Crystal record: Mg2Zn4Sb3As (Cm)

This crystal was derived from MgZn2P2 (P-3m1; itself a constructed crystal) by replacing P by As, then replacing 75% of the As by Sb in an ordered pattern.

How was it computed?
Our DFT code relaxed the cell in PBEsol, with our DFT code's soft PAW datasets, plane waves to 420 eV, Gaussian smearing of 0.1 eV. That geometry also served for the hybrid HSE06 (our DFT code) and r2SCAN (GPAW).

Computing times, on virtual CPUs of a shared AMD EPYC server
Method | k-points | One run
PBEsol (our DFT code) | 8×8×8 | 3.7 min on 1 CPU
r2SCAN (GPAW) | 8×8×8 | not given
HISS (our DFT code) | 5×5×5 | 76 s on 6 CPUs
HSE06 (our DFT code) | 8×8×8 | 1.9 min on 16 CPUs
One run is the wall time to compute the 10-atom cell from scratch, at fixed geometry with those k-points, plus any analysis of its bands, orbitals and charges, which differs between methods.

HSE06 tends to make a metal's bands too wide and its moments too large, so a GGA is often nearer to measurement. The density of states is a broadened average over interpolated bands, and can be 20% or more from the value at the Fermi level itself.

What does the calculation predict?
Property | Method and value
Formation energy (eV/atom) | PBEsol gives −0.148
Volume per atom (Å³) | PBEsol gives 21.87
Density of states within 0.4 eV of E_F (states/eV per atom) | PBEsol gives 0.18, HSE06 gives 0.09, r2SCAN gives 0.12

It has no band gap in PBEsol. It has none in HSE06 either.

What is known of its stability?
Its PBEsol energy of mixing from MgZn2As2 and MgZn2Sb2 in the P-3m1 structure is +13 meV/atom.

Where are the atoms?
The crystal is monoclinic (Cm). Its primitive cell in POSCAR format:
Mg2Zn4Sb3As
1.0
-2.1021 3.6409 0
-6.3794 -3.6831 -0.0081
2.1454 3.6659 7.0665
Mg Sb As Zn
2 3 1 4
Direct
0.0128 0.9603 0.9744
0.5001 0.5271 0.9998
0.1107 0.2224 0.7786
0.874 0.7996 0.2519
0.3902 0.2809 0.2197
0.6259 0.6963 0.7481
0.3023 0.0477 0.3955
0.8095 0.5223 0.3811
0.6795 0.9709 0.641
0.1951 0.4726 0.6098